Relaxed structures: Pm-3m RuAl(110) on P63/mmc AgAlO2(10-10)

3 cells of RuAl(110) on 1 of AgAlO2(10-10), with [001] along [1-210]; the film is strained by −3.3% and −3.7% in the plane and +2.6% along its normal. The learned potential PET-MAD placed the film on the substrate, for up to three pairs of terminations. DFT then relaxed up to 6 Å on each side of the interface, with the rest of the substrate held and the rest of the film rigid, and the same atoms of each slab alone.

The interface (16 Ag, 34 Al, 32 O and 18 Ru atoms), relaxed in r2SCAN+rVV10:
100
Lattice="2.8692 0 0 0 12.2236 0 0 0 46.08" pbc="T T F"
Ag 0.002 3.053 7.14
O 2.868 0.948 7.321
O 2.867 5.158 7.321
Al 1.434 0.211 8.158
Al 1.434 5.895 8.157
O 2.868 7.041 8.86
Ag 0.001 9.167 8.861
O 2.868 11.29 8.861
Ag 1.435 3.055 9.737
O 1.435 0.957 9.846
O 1.434 5.152 9.846
Al 0 6.134 10.61
Al 2.869 12.2 10.61
O 1.435 7.079 11.426
Ag 1.436 9.167 11.397
O 1.434 11.254 11.426
Ag 0.001 3.056 12.243
O 0 0.942 12.267
O 2.869 5.169 12.267
Al 1.435 0 13.088
Al 1.435 6.112 13.088
O 0 7.065 13.917
Ag 0 9.168 13.917
O 0 11.27 13.917
O 1.435 0.954 14.745
Ag 1.435 3.056 14.745
O 1.435 5.158 14.745
Al 0 0 15.573
Al 0 6.112 15.573
O 1.435 7.065 16.401
Ag 1.435 9.168 16.401
O 1.435 11.27 16.401
O 0 0.954 17.23
Ag 0 3.056 17.23
O 0 5.158 17.23
Al 1.435 0 18.058
Al 1.435 6.112 18.058
O 0 7.065 18.886
Ag 0 9.168 18.886
O 0 11.27 18.886
O 1.435 0.954 19.715
Ag 1.435 3.056 19.715
O 1.435 5.158 19.715
Al 0 0 20.543
Al 0 6.112 20.543
O 1.435 7.076 21.39
Ag 1.393 9.168 21.364
O 1.435 11.261 21.392
O 0.005 0.965 22.161
O 0.005 5.151 22.163
Ag 0.004 3.058 22.313
Al 1.442 0.081 23.006
Al 1.442 6.037 23.005
Ag 2.705 9.172 23.819
O 0.008 6.973 23.914
O 0.007 11.371 23.917
O 1.448 1.19 24.574
O 1.448 4.934 24.577
Al 0.014 0.292 25.382
Al 0.014 5.834 25.383
Ag 1.828 3.063 26.025
Ag 1.065 9.178 26.151
O 1.446 6.421 26.499
O 1.446 11.932 26.501
Al 0.923 7.151 28.142
Al 0.923 11.204 28.143
Ru 2.169 1.115 28.164
Ru 2.169 5.017 28.164
Al 0.741 3.066 28.404
Ru 2.387 9.177 28.45
Al 0.824 1.037 30.343
Al 0.824 5.096 30.343
Ru 2.299 7.12 30.34
Ru 2.299 11.236 30.341
Ru 2.253 3.067 30.449
Al 0.88 9.179 30.564
Ru 2.279 1.021 32.536
Ru 2.279 5.113 32.536
Al 0.855 7.14 32.524
Al 0.855 11.217 32.525
Al 0.84 3.067 32.592
Ru 2.296 9.178 32.61
Al 0.851 1.03 34.714
Ru 2.286 3.067 34.729
Al 0.851 5.104 34.714
Ru 2.286 7.142 34.729
Al 0.851 9.179 34.714
Ru 2.286 11.216 34.729
Ru 2.286 1.027 36.856
Al 0.852 3.065 36.875
Ru 2.286 5.102 36.856
Al 0.852 7.14 36.875
Ru 2.286 9.177 36.856
Al 0.852 11.214 36.875
Al 0.853 1.028 38.991
Ru 2.288 3.065 39.015
Al 0.853 5.102 38.991
Ru 2.288 7.139 39.015
Al 0.853 9.177 38.991
Ru 2.288 11.214 39.015

The strained slab of Pm-3m RuAl(110) alone (18 Al and 18 Ru atoms), relaxed in r2SCAN+rVV10:
36
Lattice="2.8692 0 0 0 12.2236 0 0 0 24" pbc="T T F"
Ru 2.278 1.033 6.638
Al 0.844 3.071 6.571
Ru 2.278 5.108 6.638
Al 0.844 7.145 6.571
Ru 2.278 9.182 6.638
Al 0.844 11.22 6.571
Al 0.844 1.033 8.784
Ru 2.278 3.07 8.752
Al 0.844 5.107 8.784
Ru 2.278 7.145 8.752
Al 0.844 9.182 8.784
Ru 2.278 11.219 8.752
Ru 2.278 1.033 10.917
Al 0.844 3.07 10.908
Ru 2.278 5.107 10.917
Al 0.844 7.145 10.908
Ru 2.278 9.182 10.917
Al 0.844 11.219 10.908
Al 0.843 1.034 13.068
Ru 2.278 3.071 13.083
Al 0.843 5.108 13.068
Ru 2.278 7.145 13.083
Al 0.843 9.183 13.068
Ru 2.278 11.22 13.083
Ru 2.278 1.031 15.21
Al 0.844 3.069 15.23
Ru 2.278 5.106 15.21
Al 0.844 7.143 15.23
Ru 2.278 9.18 15.21
Al 0.844 11.218 15.23
Al 0.845 1.032 17.345
Al 0.845 5.106 17.345
Al 0.845 9.181 17.345
Ru 2.28 3.068 17.369
Ru 2.28 7.143 17.369
Ru 2.28 11.217 17.369
